Relaxed structures from a DFT study of these cases:
- HfCl4 adsorbed on a full inhibitor layer of trimethylamine (bound by NMe3 → C3H8N* + ½ H2; 3.4 per nm²) on bare W(110)
- the reaction HfCl4 → HfCl3* + Cl* at a full inhibitor layer of trimethylamine (bound by NMe3 → C3H8N* + ½ H2; 3.4 per nm²) on bare W(110)
- the reaction [C3H8N]* + HfCl4 → Cl* + [C3H8N]HfCl3* at a full inhibitor layer of trimethylamine (bound by NMe3 → C3H8N* + ½ H2; 3.4 per nm²) on bare W(110)
- HfCl4 adsorbed on a full inhibitor layer of trimethylamine (bound by NMe3 → C3H8N* + ½ H2; 3.4 per nm²), less one molecule per cell, on bare W(110)
- the reaction HfCl4 → HfCl3* + Cl* at a full inhibitor layer of trimethylamine (bound by NMe3 → C3H8N* + ½ H2; 3.4 per nm²), less one molecule per cell, on bare W(110)

They can include metastable forms and reference structures, such as a clean host or a free molecule. Learned potentials proposed many of the starting structures, and made any amorphous part.

A slab (C15Cl4H40HfN5W84), relaxed in r2SCAN+rVV10 with the first 42 atoms held:
149
Lattice="12.9382 0 0 -5.9863 11.47 0 0 0 30" pbc="T T F"
W 3.862 0.273 6
W 11.586 0.819 6
W 6.373 1.365 6
W 1.159 1.912 6
W 8.883 2.458 6
W 3.669 3.004 6
W -1.545 3.55 6
W 6.179 4.096 6
W 0.965 4.643 6
W 8.69 5.189 6
W 3.476 5.735 6
W -1.738 6.281 6
W 5.986 6.827 6
W 0.772 7.374 6
W 8.497 7.92 6
W 3.283 8.466 6
W -1.931 9.012 6
W 5.793 9.558 6
W 0.579 10.104 6
W -4.635 10.651 6
W 3.09 11.197 6
W 0 0 8.235
W 7.724 0.546 8.235
W 2.51 1.092 8.235
W 10.235 1.639 8.235
W 5.021 2.185 8.235
W -0.193 2.731 8.235
W 7.531 3.277 8.235
W 2.317 3.823 8.235
W 10.042 4.37 8.235
W 4.828 4.916 8.235
W -0.386 5.462 8.235
W 7.338 6.008 8.235
W 2.124 6.554 8.235
W -3.09 7.101 8.235
W 4.635 7.647 8.235
W -0.579 8.193 8.235
W 7.145 8.739 8.235
W 1.931 9.285 8.235
W -3.283 9.832 8.235
W 4.441 10.378 8.235
W -0.772 10.924 8.235
W 3.864 0.275 10.476
W 11.594 0.839 10.468
W 6.37 1.362 10.481
W 1.155 1.908 10.468
W 8.893 2.457 10.457
W 3.672 3.001 10.481
W -1.541 3.557 10.483
W 6.177 4.094 10.481
W 0.963 4.637 10.478
W 8.68 5.179 10.473
W 3.473 5.743 10.464
W -1.743 6.276 10.473
W 5.989 6.823 10.475
W 0.777 7.382 10.474
W 8.486 7.911 10.49
W 3.279 8.463 10.476
W -1.926 9.014 10.463
W 5.794 9.559 10.477
W 0.575 10.104 10.464
W -4.636 10.657 10.481
W 3.081 11.183 10.471
W 7.723 0.556 12.608
W 2.538 1.114 12.645
W 10.215 1.613 12.601
W 7.543 3.255 12.636
W 2.354 3.851 12.613
W 4.843 4.886 12.621
W -3.077 7.088 12.607
W -0.611 8.187 12.617
W -3.301 9.798 12.645
W 4.439 10.406 12.595
W 0.029 0.03 12.658
W -0.184 2.7 12.743
W 10.074 4.34 12.654
W -0.377 5.489 12.655
W 2.129 6.548 12.651
W 4.619 7.702 12.651
W 7.082 8.696 12.663
W 1.914 9.313 12.73
W -0.811 10.904 12.655
W 5.013 2.128 12.76
W 7.367 6.019 12.753
C 6.509 4.643 14.349
C 4.219 0.821 14.407
C -1.198 4.373 14.459
C 2.951 7.625 14.472
Cl -5.087 10.03 14.642
H 6.922 3.65 14.675
H 10.659 4.316 14.742
H 5.441 4.633 14.698
H 4.045 7.755 14.701
H -1.346 11.285 14.711
H 3.159 0.794 14.782
N -0.556 3.096 14.924
N 2.303 8.914 14.909
N 7.257 5.734 15.013
N 4.972 1.903 15.089
H 10.542 2.073 15.11
H -0.813 5.222 15.061
H 2.639 6.807 15.15
H 4.16 9.911 15.106
H 6.671 0.689 15.26
H 1.248 4.103 15.279
H 8.809 4.369 15.284
H 5.513 6.83 15.322
H 0.463 7.957 15.252
H 3.313 3.142 15.355
C 11.465 2.231 15.682
C 3.222 9.781 15.663
C 0.611 3.368 15.777
C 8.397 5.241 15.792
C 1.129 8.663 15.755
H 2.764 10.76 15.804
H 11.941 1.265 15.854
C 6.104 1.395 15.872
H 1.161 2.44 15.918
H 9.165 6.01 15.853
C 6.424 6.591 15.861
H 0.604 9.607 15.898
C 4.122 2.728 15.954
H 6.948 7.519 16.077
H 6.759 2.22 16.154
H -1.558 9.067 16.277
H -2.832 10.287 16.286
H 4.713 3.546 16.368
H -3.868 8.132 16.437
H 11.209 2.703 16.642
H 3.459 9.325 16.633
H 1.441 8.255 16.728
H 5.743 0.903 16.786
H 3.717 2.129 16.779
H 0.284 3.757 16.752
H 8.069 4.954 16.801
H 6.179 6.077 16.801
C -2.095 9.782 16.909
H -1.409 10.524 17.318
C -3.86 8.208 17.524
Cl 1.614 0.57 17.999
H 9.108 7.224 17.993
N -2.765 9.08 18.01
Cl 5.875 9.447 18.153
H -1.182 7.722 18.308
Hf -4.797 9.815 18.643
C -1.788 8.428 18.888
H -1.139 9.181 19.334
H -2.304 7.895 19.684
Cl -4.527 9.339 20.907

A slab (C15H40N5W84), relaxed in r2SCAN+rVV10 with the first 42 atoms held:
144
Lattice="12.9382 0 0 -5.9863 11.47 0 0 0 25" pbc="T T F"
W 3.862 0.273 6
W 11.586 0.819 6
W 6.373 1.365 6
W 1.159 1.912 6
W 8.883 2.458 6
W 3.669 3.004 6
W -1.545 3.55 6
W 6.179 4.096 6
W 0.965 4.643 6
W 8.69 5.189 6
W 3.476 5.735 6
W -1.738 6.281 6
W 5.986 6.827 6
W 0.772 7.374 6
W 8.497 7.92 6
W 3.283 8.466 6
W -1.931 9.012 6
W 5.793 9.558 6
W 0.579 10.104 6
W -4.635 10.651 6
W 3.09 11.197 6
W 0 0 8.235
W 7.724 0.546 8.235
W 2.51 1.092 8.235
W 10.235 1.639 8.235
W 5.021 2.185 8.235
W -0.193 2.731 8.235
W 7.531 3.277 8.235
W 2.317 3.823 8.235
W 10.042 4.37 8.235
W 4.828 4.916 8.235
W -0.386 5.462 8.235
W 7.338 6.008 8.235
W 2.124 6.554 8.235
W -3.09 7.101 8.235
W 4.635 7.647 8.235
W -0.579 8.193 8.235
W 7.145 8.739 8.235
W 1.931 9.285 8.235
W -3.283 9.832 8.235
W 4.441 10.378 8.235
W -0.772 10.924 8.235
W 3.864 0.277 10.476
W 11.596 0.834 10.473
W 6.368 1.362 10.478
W 1.16 1.907 10.469
W 8.894 2.459 10.456
W 3.671 2.999 10.477
W -1.538 3.557 10.484
W 6.179 4.095 10.477
W 0.967 4.635 10.48
W 8.68 5.183 10.475
W 3.472 5.743 10.464
W -1.741 6.276 10.47
W 5.986 6.821 10.479
W 0.775 7.379 10.478
W 8.486 7.907 10.483
W 3.279 8.463 10.485
W -1.931 9.012 10.464
W 5.789 9.554 10.471
W 0.576 10.102 10.462
W -4.637 10.655 10.471
W 3.081 11.187 10.469
W 0.012 0.003 12.634
W 7.731 0.556 12.607
W 10.216 1.621 12.605
W 7.545 3.261 12.633
W 2.351 3.842 12.61
W 4.836 4.878 12.618
W -3.096 7.107 12.617
W -0.614 8.186 12.617
W 7.108 8.747 12.644
W -3.324 9.786 12.639
W 4.457 10.409 12.617
W -0.804 10.895 12.645
W 2.508 1.061 12.661
W 5.008 2.127 12.738
W -0.188 2.708 12.737
W 10.074 4.353 12.653
W -0.388 5.476 12.67
W 7.343 6.021 12.749
W 2.133 6.54 12.666
W 4.61 7.697 12.654
W 1.918 9.321 12.72
C 6.494 4.617 14.339
C 4.235 0.816 14.369
C -1.22 4.444 14.5
C 2.946 7.593 14.498
H 3.168 0.764 14.734
H 6.944 3.641 14.677
H 10.618 4.331 14.706
H 5.424 4.561 14.68
H 4.04 7.799 14.678
H -1.317 11.281 14.667
N -0.588 3.144 14.93
N 2.261 8.872 14.918
N 7.179 5.743 15.011
N 4.964 1.89 15.088
H 10.5 2.14 15.106
H 6.69 0.719 15.245
H -0.924 5.248 15.201
H 2.715 6.795 15.23
H 0.456 7.842 15.207
H 4.073 9.93 15.162
H 3.274 3.084 15.345
H 1.234 4.116 15.292
H 8.824 4.502 15.304
H 5.337 6.658 15.291
H -3.067 9.932 15.309
C 11.427 2.278 15.677
C 1.07 8.585 15.726
C 3.14 9.747 15.707
H 11.89 1.302 15.828
C 0.579 3.394 15.787
C 8.325 5.324 15.817
C 6.279 6.561 15.822
H -2.11 7.693 15.822
H 0.493 9.504 15.838
C 6.088 1.379 15.875
H 1.115 2.456 15.929
C 4.087 2.685 15.949
H 9.019 6.158 15.913
H 2.645 10.705 15.872
H 6.719 7.549 15.962
H 6.711 2.209 16.212
H 4.652 3.512 16.382
C -3.004 10.133 16.408
H 11.178 2.739 16.646
H -2.012 10.528 16.627
H 1.366 8.198 16.713
H 3.378 9.271 16.671
H -3.771 10.863 16.662
H 5.722 0.829 16.755
H 3.685 2.067 16.767
H 0.255 3.794 16.759
H 7.992 4.989 16.81
H 6.106 6.082 16.798
C -2.17 7.931 16.904
N -3.209 8.91 17.119
H -1.209 8.34 17.216
H 7.708 9.276 17.448
H -2.384 7.026 17.47
C -4.447 8.534 17.452
H 8.337 7.548 17.858

A slab (C12Cl4H32HfN4W84), relaxed in r2SCAN+rVV10 with the first 42 atoms held:
137
Lattice="12.9382 0 0 -5.9863 11.47 0 0 0 27.5" pbc="T T F"
W 3.862 0.273 6
W 11.586 0.819 6
W 6.373 1.365 6
W 1.159 1.912 6
W 8.883 2.458 6
W 3.669 3.004 6
W -1.545 3.55 6
W 6.179 4.096 6
W 0.965 4.643 6
W 8.69 5.189 6
W 3.476 5.735 6
W -1.738 6.281 6
W 5.986 6.827 6
W 0.772 7.374 6
W 8.497 7.92 6
W 3.283 8.466 6
W -1.931 9.012 6
W 5.793 9.558 6
W 0.579 10.104 6
W -4.635 10.651 6
W 3.09 11.197 6
W 0 0 8.235
W 7.724 0.546 8.235
W 2.51 1.092 8.235
W 10.235 1.639 8.235
W 5.021 2.185 8.235
W -0.193 2.731 8.235
W 7.531 3.277 8.235
W 2.317 3.823 8.235
W 10.042 4.37 8.235
W 4.828 4.916 8.235
W -0.386 5.462 8.235
W 7.338 6.008 8.235
W 2.124 6.554 8.235
W -3.09 7.101 8.235
W 4.635 7.647 8.235
W -0.579 8.193 8.235
W 7.145 8.739 8.235
W 1.931 9.285 8.235
W -3.283 9.832 8.235
W 4.441 10.378 8.235
W -0.772 10.924 8.235
W 3.86 0.268 10.485
W 11.599 0.833 10.474
W 6.369 1.357 10.472
W 1.157 1.909 10.465
W 8.889 2.463 10.469
W 3.665 2.995 10.469
W -1.542 3.554 10.484
W 6.17 4.085 10.471
W 0.963 4.633 10.482
W 8.684 5.194 10.462
W 3.477 5.742 10.473
W -1.741 6.27 10.471
W 5.992 6.83 10.464
W 0.775 7.383 10.48
W 8.5 7.927 10.478
W 3.279 8.462 10.485
W -1.936 9.01 10.481
W 5.784 9.555 10.468
W 0.58 10.101 10.463
W -4.634 10.647 10.484
W 3.081 11.184 10.477
W 0.015 0.024 12.617
W 7.746 0.547 12.608
W 2.513 1.083 12.644
W 10.217 1.619 12.62
W 7.564 3.268 12.618
W 2.33 3.848 12.607
W 4.829 4.906 12.603
W 7.305 5.949 12.617
W -3.136 7.098 12.642
W -0.594 8.196 12.612
W 4.48 10.405 12.618
W -0.784 10.904 12.637
W 5.039 2.179 12.734
W -0.202 2.72 12.737
W 10.039 4.361 12.677
W -0.404 5.489 12.659
W 2.12 6.528 12.654
W 4.642 7.664 12.673
W 7.117 8.704 12.654
W 1.943 9.304 12.734
W -3.309 9.808 12.767
C 4.265 0.882 14.408
C -4.158 8.448 14.378
C -1.27 4.422 14.475
C 2.996 7.63 14.454
H -3.707 7.474 14.725
H 7.707 8.368 14.717
H -1.267 11.38 14.74
H 3.212 0.863 14.784
H 10.579 4.356 14.753
H 4.077 7.65 14.768
N -0.615 3.141 14.925
N 2.355 8.913 14.916
N 5.012 2.024 14.98
H 2.579 6.785 15.036
H 10.478 2.126 15.096
H -0.908 5.259 15.103
N -3.496 9.582 15.073
H 4.217 9.904 15.076
H 6.744 0.867 15.208
H 3.272 3.149 15.234
H 1.191 4.142 15.298
H 0.543 7.928 15.295
H -1.734 8.489 15.34
H -5.308 10.619 15.274
C 3.286 9.783 15.649
C 6.201 1.645 15.749
C 11.405 2.266 15.668
H 11.875 1.294 15.819
H 6.85 2.517 15.848
C 4.195 2.945 15.774
C 0.541 3.415 15.792
C 1.199 8.651 15.787
H 2.831 10.764 15.788
H 1.092 2.486 15.945
H 4.741 3.883 15.894
C -2.389 9.135 15.925
H 0.655 9.584 15.934
C -4.438 10.363 15.883
H -3.955 11.279 16.224
H -1.827 10.001 16.277
H 11.147 2.722 16.635
H 3.539 9.335 16.619
H 5.91 1.283 16.746
H 3.978 2.512 16.761
H 0.204 3.815 16.758
Cl 5.935 7.372 16.844
H 1.535 8.253 16.754
H -2.777 8.584 16.793
H -4.759 9.779 16.758
Cl 9.183 5.448 16.859
Hf 7.32 6.015 18.087
Cl 6.198 4.107 18.755
Cl 8.015 7.199 19.944

A slab (C12Cl4H32HfN4W84), relaxed in r2SCAN+rVV10 with the first 42 atoms held:
137
Lattice="12.9382 0 0 -5.9863 11.47 0 0 0 27.5" pbc="T T F"
W 3.862 0.273 6
W 11.586 0.819 6
W 6.373 1.365 6
W 1.159 1.912 6
W 8.883 2.458 6
W 3.669 3.004 6
W -1.545 3.55 6
W 6.179 4.096 6
W 0.965 4.643 6
W 8.69 5.189 6
W 3.476 5.735 6
W -1.738 6.281 6
W 5.986 6.827 6
W 0.772 7.374 6
W 8.497 7.92 6
W 3.283 8.466 6
W -1.931 9.012 6
W 5.793 9.558 6
W 0.579 10.104 6
W -4.635 10.651 6
W 3.09 11.197 6
W 0 0 8.235
W 7.724 0.546 8.235
W 2.51 1.092 8.235
W 10.235 1.639 8.235
W 5.021 2.185 8.235
W -0.193 2.731 8.235
W 7.531 3.277 8.235
W 2.317 3.823 8.235
W 10.042 4.37 8.235
W 4.828 4.916 8.235
W -0.386 5.462 8.235
W 7.338 6.008 8.235
W 2.124 6.554 8.235
W -3.09 7.101 8.235
W 4.635 7.647 8.235
W -0.579 8.193 8.235
W 7.145 8.739 8.235
W 1.931 9.285 8.235
W -3.283 9.832 8.235
W 4.441 10.378 8.235
W -0.772 10.924 8.235
W 3.858 0.269 10.483
W 11.599 0.833 10.476
W 6.367 1.356 10.47
W 1.155 1.91 10.464
W 8.889 2.462 10.471
W 3.663 2.996 10.468
W -1.544 3.554 10.484
W 6.171 4.083 10.47
W 0.963 4.635 10.483
W 8.685 5.192 10.465
W 3.478 5.743 10.472
W -1.741 6.27 10.473
W 5.995 6.829 10.467
W 0.776 7.385 10.479
W 8.502 7.925 10.481
W 3.279 8.462 10.485
W -1.936 9.01 10.481
W 5.784 9.553 10.468
W 0.58 10.102 10.463
W -4.635 10.646 10.484
W 3.081 11.184 10.475
W 0.009 0.02 12.614
W 7.743 0.542 12.609
W 2.504 1.088 12.64
W 10.212 1.608 12.621
W 7.564 3.26 12.614
W 2.332 3.852 12.607
W 4.828 4.904 12.597
W -0.385 5.502 12.645
W 7.31 5.943 12.625
W -3.13 7.096 12.647
W -0.59 8.201 12.615
W 4.478 10.398 12.62
W -0.788 10.907 12.636
W 5.035 2.18 12.732
W -0.203 2.725 12.744
W 10.038 4.359 12.681
W 2.135 6.534 12.665
W 4.642 7.664 12.675
W 7.118 8.699 12.656
W 1.945 9.308 12.732
W -3.311 9.811 12.762
C 4.247 0.882 14.398
C -1.25 4.345 14.414
C -4.155 8.462 14.378
C 3.013 7.592 14.484
H -3.698 7.496 14.74
H 7.707 8.374 14.714
H -1.289 11.38 14.73
H 3.192 0.869 14.772
H 10.622 4.37 14.78
H 4.106 7.647 14.763
N -0.598 3.093 14.926
H -0.783 5.227 14.91
N 2.368 8.884 14.919
N 4.998 2.019 14.973
H 10.484 2.094 15.095
H 2.642 6.768 15.121
N -3.509 9.611 15.063
H 4.219 9.895 15.078
H 6.715 0.837 15.201
H 3.275 3.169 15.231
H -5.333 10.634 15.24
H 1.192 4.118 15.307
H 0.552 7.901 15.294
H -1.743 8.531 15.364
C 6.188 1.632 15.735
C 11.415 2.222 15.664
C 3.294 9.756 15.656
H 11.877 1.244 15.802
H 6.85 2.494 15.813
C 4.19 2.94 15.776
C 0.545 3.391 15.804
C 1.203 8.631 15.783
H 2.83 10.73 15.812
H 4.752 3.864 15.918
C -2.401 9.194 15.928
H 0.656 9.565 15.916
C -4.468 10.387 15.86
H 1.103 2.469 15.969
H -3.997 11.308 16.204
Cl 7.031 5.874 16.284
H -1.84 10.071 16.253
H 11.169 2.67 16.636
H 3.559 9.298 16.619
H 5.903 1.287 16.74
H -4.793 9.801 16.732
H 3.954 2.492 16.752
H 0.193 3.796 16.762
H 1.53 8.243 16.757
H -2.788 8.672 16.812
Cl -2.268 5.858 17.433
Hf 8.506 5.193 17.915
Cl 8.447 2.896 18.174
Cl 7.889 6.169 19.912

A slab (C12H32N4W84), relaxed in r2SCAN+rVV10 with the first 42 atoms held:
132
Lattice="12.9382 0 0 -5.9863 11.47 0 0 0 25" pbc="T T F"
W 3.862 0.273 6
W 11.586 0.819 6
W 6.373 1.365 6
W 1.159 1.912 6
W 8.883 2.458 6
W 3.669 3.004 6
W -1.545 3.55 6
W 6.179 4.096 6
W 0.965 4.643 6
W 8.69 5.189 6
W 3.476 5.735 6
W -1.738 6.281 6
W 5.986 6.827 6
W 0.772 7.374 6
W 8.497 7.92 6
W 3.283 8.466 6
W -1.931 9.012 6
W 5.793 9.558 6
W 0.579 10.104 6
W -4.635 10.651 6
W 3.09 11.197 6
W 0 0 8.235
W 7.724 0.546 8.235
W 2.51 1.092 8.235
W 10.235 1.639 8.235
W 5.021 2.185 8.235
W -0.193 2.731 8.235
W 7.531 3.277 8.235
W 2.317 3.823 8.235
W 10.042 4.37 8.235
W 4.828 4.916 8.235
W -0.386 5.462 8.235
W 7.338 6.008 8.235
W 2.124 6.554 8.235
W -3.09 7.101 8.235
W 4.635 7.647 8.235
W -0.579 8.193 8.235
W 7.145 8.739 8.235
W 1.931 9.285 8.235
W -3.283 9.832 8.235
W 4.441 10.378 8.235
W -0.772 10.924 8.235
W 3.86 0.268 10.484
W 11.599 0.833 10.473
W 6.369 1.357 10.472
W 1.157 1.909 10.464
W 8.889 2.464 10.47
W 3.665 2.995 10.468
W -1.542 3.555 10.485
W 6.171 4.086 10.47
W 0.963 4.633 10.482
W 8.684 5.194 10.463
W 3.477 5.742 10.473
W -1.74 6.27 10.472
W 5.991 6.83 10.464
W 0.775 7.382 10.481
W 8.5 7.928 10.477
W 3.278 8.463 10.485
W -1.935 9.009 10.481
W 5.784 9.555 10.468
W 0.581 10.101 10.463
W -4.633 10.647 10.483
W 3.081 11.184 10.477
W 0.016 0.026 12.617
W 7.748 0.547 12.607
W 2.515 1.083 12.644
W 10.219 1.621 12.62
W 7.564 3.27 12.615
W 2.328 3.847 12.607
W 4.828 4.906 12.601
W 7.303 5.95 12.617
W -3.137 7.098 12.641
W -0.593 8.196 12.612
W 4.481 10.406 12.617
W -0.783 10.903 12.637
W 5.039 2.179 12.732
W -0.205 2.718 12.735
W 10.041 4.362 12.682
W -0.41 5.488 12.667
W 2.118 6.524 12.654
W 4.641 7.663 12.673
W 7.117 8.706 12.654
W 1.946 9.305 12.735
W -3.309 9.81 12.764
C 4.264 0.882 14.408
C -4.157 8.447 14.375
C -1.277 4.448 14.499
C 3.002 7.634 14.451
H -3.707 7.471 14.723
H 7.707 8.365 14.716
H -1.271 11.378 14.737
H 3.212 0.868 14.786
H 10.569 4.37 14.77
H 4.077 7.63 14.785
N -0.615 3.162 14.928
N 2.366 8.917 14.919
N 5.018 2.019 14.982
H 2.557 6.784 15.007
H 10.488 2.132 15.108
H -0.926 5.275 15.144
N -3.494 9.579 15.072
H 4.229 9.906 15.062
H 6.744 0.852 15.198
H 3.297 3.171 15.236
H 1.192 4.164 15.29
H 0.554 7.937 15.305
H -1.725 8.495 15.325
H -5.298 10.627 15.269
C 3.305 9.782 15.645
C 6.205 1.628 15.747
C 11.415 2.28 15.676
H 11.893 1.312 15.823
C 4.21 2.942 15.782
C 0.551 3.429 15.783
C 1.212 8.66 15.793
H 2.853 10.762 15.795
H 1.106 2.5 15.917
H 6.859 2.496 15.854
H 4.773 3.867 15.921
C -2.385 9.129 15.92
H 0.668 9.595 15.936
C -4.435 10.359 15.883
H -3.947 11.27 16.233
H -1.827 9.994 16.28
H 11.161 2.734 16.645
H 3.569 9.327 16.611
H 5.911 1.254 16.739
H 3.973 2.497 16.759
H 0.226 3.816 16.759
H 1.548 8.266 16.762
H -2.77 8.566 16.781
H -4.764 9.771 16.751

A slab (C12Cl4H32HfN4W84), relaxed in r2SCAN+rVV10 with the first 42 atoms held:
137
Lattice="12.9382 0 0 -5.9863 11.47 0 0 0 27.5" pbc="T T F"
W 3.862 0.273 6
W 11.586 0.819 6
W 6.373 1.365 6
W 1.159 1.912 6
W 8.883 2.458 6
W 3.669 3.004 6
W -1.545 3.55 6
W 6.179 4.096 6
W 0.965 4.643 6
W 8.69 5.189 6
W 3.476 5.735 6
W -1.738 6.281 6
W 5.986 6.827 6
W 0.772 7.374 6
W 8.497 7.92 6
W 3.283 8.466 6
W -1.931 9.012 6
W 5.793 9.558 6
W 0.579 10.104 6
W -4.635 10.651 6
W 3.09 11.197 6
W 0 0 8.235
W 7.724 0.546 8.235
W 2.51 1.092 8.235
W 10.235 1.639 8.235
W 5.021 2.185 8.235
W -0.193 2.731 8.235
W 7.531 3.277 8.235
W 2.317 3.823 8.235
W 10.042 4.37 8.235
W 4.828 4.916 8.235
W -0.386 5.462 8.235
W 7.338 6.008 8.235
W 2.124 6.554 8.235
W -3.09 7.101 8.235
W 4.635 7.647 8.235
W -0.579 8.193 8.235
W 7.145 8.739 8.235
W 1.931 9.285 8.235
W -3.283 9.832 8.235
W 4.441 10.378 8.235
W -0.772 10.924 8.235
W 3.862 0.269 10.485
W 11.595 0.829 10.468
W 6.368 1.358 10.478
W 1.169 1.918 10.467
W 8.901 2.465 10.467
W 3.665 3.003 10.484
W -1.548 3.549 10.474
W 6.151 4.089 10.467
W 0.969 4.643 10.485
W 8.695 5.191 10.45
W 3.471 5.731 10.493
W -1.74 6.278 10.461
W 5.989 6.826 10.467
W 0.775 7.385 10.479
W 8.499 7.924 10.474
W 3.286 8.467 10.482
W -1.934 9.009 10.482
W 5.783 9.557 10.456
W 0.588 10.103 10.455
W -4.634 10.647 10.48
W 3.085 11.204 10.483
W 0.04 0.031 12.605
W 7.755 0.578 12.624
W 2.529 1.071 12.622
W -0.21 2.761 12.629
W 7.546 3.271 12.625
W -0.347 5.479 12.638
W 7.298 5.994 12.601
W 2.12 6.546 12.634
W -3.134 7.117 12.629
W -0.589 8.185 12.616
W 7.138 8.768 12.638
W 4.502 10.392 12.595
W -0.791 10.884 12.612
W 10.271 1.647 12.731
W 9.989 4.4 12.682
W 4.787 4.852 12.654
W 4.645 7.688 12.682
W 1.941 9.342 12.713
W 5.081 2.165 12.762
W 2.335 3.865 12.76
W -3.314 9.79 12.774
C 4.234 0.782 14.362
C 2.955 7.746 14.39
C -4.205 8.455 14.397
C 0.042 3.935 14.486
H -0.185 5.041 14.627
H -1.383 11.202 14.595
Cl 5.754 5.983 14.678
H 7.645 8.416 14.703
H 3.215 0.795 14.805
H 2.442 6.828 14.766
H -3.807 7.49 14.783
H 3.948 7.707 14.877
N 2.24 8.951 14.904
N 5.146 1.741 15.011
H 6.707 0.336 15.065
H 1.065 1.654 15.124
Hf 8.779 3.098 15.074
H -0.726 3.487 15.134
N 1.384 3.729 15.113
N -3.536 9.582 15.093
H 4.051 10.006 15.128
Cl 10.13 5.104 15.205
H 0.454 7.887 15.2
H -5.318 10.678 15.283
Cl 10.442 1.386 15.407
H 3.731 3.22 15.354
H -1.798 8.454 15.373
C 6.196 1.031 15.74
H 1.421 5.738 15.706
C 1.081 8.605 15.738
C 3.132 9.809 15.691
C 1.287 2.448 15.839
C 4.545 2.743 15.889
H 0.504 9.509 15.926
C -4.475 10.366 15.904
H 2.641 10.758 15.894
C -2.449 9.105 15.958
H 5.302 3.49 16.12
C 1.661 4.766 16.126
H 6.885 1.75 16.185
H -1.878 9.958 16.327
H -3.969 11.247 16.298
H 2.212 2.233 16.364
H 2.71 4.75 16.422
H 5.754 0.468 16.577
H 0.472 2.503 16.573
H 3.398 9.313 16.634
H 1.411 8.169 16.691
H -4.844 9.761 16.743
H 4.202 2.281 16.826
H -2.858 8.55 16.812
H 1.029 4.612 17.011
Cl 7.698 3.835 17.119
